Relaxed structures: Fm-3m Co2MnSi(110) on Pnma CaZrO3(100)

2 cells of Co2MnSi(110) on 1 of CaZrO3(100), with [001] along [001]; the film is strained by +1.5% and +0.0% in the plane and −0.8% along its normal. The learned potential PET-MAD placed the film on the substrate, for up to three pairs of terminations. DFT then relaxed up to 6 Å on each side of the interface, with the rest of the substrate held and the rest of the film rigid, and the same atoms of each slab alone.

The interface (14 Ca, 24 Co, 12 Mn, 42 O, 12 Si and 14 Zr atoms), relaxed in r2SCAN+rVV10:
118
Lattice="5.572 0 0 0 7.9986 0 0 0 44.8" pbc="T T F"
O 3.696 0.136 7.07
O 3.696 3.867 7.065
O 0.54 2.001 7.561
Ca 2.909 6.001 7.744
Zr 5.404 0.099 7.983
Ca 2.717 2.005 8.021
Zr 5.404 3.903 7.979
O 5.246 6 8.024
O 1.7 4.42 9.047
O 1.697 7.573 9.051
O 4.57 0.414 9.747
O 4.569 3.583 9.742
O 2.192 2 10.511
Ca 0.105 6 10.47
Zr 2.747 0.003 10.764
Zr 2.748 3.997 10.765
O 3.389 5.998 10.96
Ca 5.497 2.001 11.155
O 1.116 4.466 11.954
O 1.117 7.531 11.956
O 3.882 0.454 12.52
O 3.882 3.545 12.52
O 0.597 2 13.432
Ca 2.711 5.999 13.369
Zr 0 0 13.671
Zr 0 3.999 13.671
O 4.975 5.999 13.91
Ca 2.861 2 13.973
O 1.69 4.454 14.822
O 1.69 7.544 14.822
O 4.475 0.454 15.403
O 4.475 3.545 15.403
O 2.189 2 16.315
Ca 0.075 5.999 16.252
Zr 2.786 0 16.554
Zr 2.786 3.999 16.554
O 3.383 5.999 16.793
Ca 5.497 2 16.856
O 1.096 4.454 17.705
O 1.096 7.544 17.705
O 3.882 0.454 18.286
O 3.882 3.545 18.286
Ca 2.711 5.999 19.135
O 0.597 2 19.198
Zr 0 0 19.437
Zr 0 3.999 19.437
Ca 2.861 2 19.739
O 4.975 5.999 19.676
O 1.69 4.454 20.588
O 1.69 7.544 20.588
O 4.461 0.467 21.156
O 4.462 3.533 21.157
Ca 0.066 5.998 22.027
O 2.183 2 22.114
Zr 2.796 0.004 22.314
Zr 2.796 3.995 22.314
O 3.366 5.999 22.532
Ca 5.477 1.999 22.631
O 1.068 4.426 23.446
O 1.066 7.573 23.444
O 3.904 0.427 24.042
O 3.904 3.573 24.043
O 0.456 2 24.928
Ca 2.775 5.997 24.863
Zr 0.053 4.039 25.193
Zr 0.053 7.959 25.192
Ca 2.708 1.999 25.346
O 5.021 5.999 25.298
O 1.909 4.212 26.031
O 1.908 7.783 26.029
Mn 1.883 4.001 27.896
Mn 1.882 7.989 27.895
Co 0.386 1.995 28.096
Co 0.401 5.994 28.128
Si 4.659 0.014 28.205
Co 3.375 1.995 28.176
Si 4.658 3.977 28.204
Co 3.337 5.995 28.197
Si 1.882 1.995 29.994
Si 1.875 5.994 30.014
Mn 4.692 1.996 30.099
Co 0.523 3.997 30.056
Co 3.246 3.995 30.064
Mn 4.677 5.995 30.087
Co 0.523 7.992 30.056
Co 3.245 7.994 30.064
Co 0.513 1.995 32.027
Co 3.269 1.995 32.021
Mn 1.887 3.995 32.025
Si 4.671 3.995 32.011
Co 0.505 5.994 32.021
Co 3.27 5.995 32.022
Mn 1.887 7.993 32.025
Si 4.671 7.995 32.011
Si 1.886 1.997 33.984
Mn 4.672 1.997 33.984
Co 0.493 3.997 33.984
Co 3.279 3.997 33.984
Si 1.886 5.996 33.984
Mn 4.672 5.996 33.984
Co 0.493 7.996 33.984
Co 3.279 7.996 33.984
Co 0.493 1.997 35.938
Co 3.279 1.997 35.938
Mn 1.886 3.997 35.938
Si 4.672 3.997 35.938
Co 0.493 5.996 35.938
Co 3.279 5.996 35.938
Mn 1.886 7.996 35.938
Si 4.672 7.996 35.938
Si 1.886 1.997 37.892
Mn 4.672 1.997 37.892
Co 0.493 3.997 37.892
Co 3.279 3.997 37.892
Si 1.886 5.996 37.892
Mn 4.672 5.996 37.892
Co 0.493 7.996 37.892
Co 3.279 7.996 37.892

The strained slab of Fm-3m Co2MnSi(110) alone (24 Co, 12 Mn and 12 Si atoms), relaxed in r2SCAN+rVV10:
48
Lattice="5.572 0 0 0 7.9986 0 0 0 23.04" pbc="T T F"
Mn 1.75 3.99 6.537
Mn 1.75 7.99 6.537
Co 0.284 1.991 6.621
Co 3.216 1.991 6.621
Co 0.284 5.99 6.621
Co 3.216 5.99 6.621
Si 4.536 3.99 6.693
Si 4.536 7.99 6.693
Si 1.75 1.991 8.525
Si 1.75 5.99 8.525
Mn 4.536 1.991 8.586
Co 0.37 3.99 8.582
Co 3.13 3.99 8.582
Mn 4.536 5.99 8.586
Co 0.37 7.99 8.582
Co 3.13 7.99 8.582
Co 0.368 1.991 10.534
Co 3.132 1.991 10.534
Mn 1.75 3.99 10.541
Si 4.536 3.99 10.529
Co 0.368 5.99 10.534
Co 3.132 5.99 10.534
Mn 1.75 7.99 10.541
Si 4.536 7.99 10.529
Si 1.75 1.991 12.497
Mn 4.536 1.991 12.497
Co 0.357 3.99 12.497
Co 3.143 3.99 12.497
Si 1.75 5.99 12.497
Mn 4.536 5.99 12.497
Co 0.357 7.99 12.497
Co 3.143 7.99 12.497
Co 0.357 1.991 14.452
Co 3.143 1.991 14.452
Mn 1.75 3.99 14.452
Si 4.536 3.99 14.452
Co 0.357 5.99 14.452
Co 3.143 5.99 14.452
Mn 1.75 7.99 14.452
Si 4.536 7.99 14.452
Si 1.75 1.991 16.406
Mn 4.536 1.991 16.406
Co 0.357 3.99 16.406
Co 3.143 3.99 16.406
Si 1.75 5.99 16.406
Mn 4.536 5.99 16.406
Co 0.357 7.99 16.406
Co 3.143 7.99 16.406
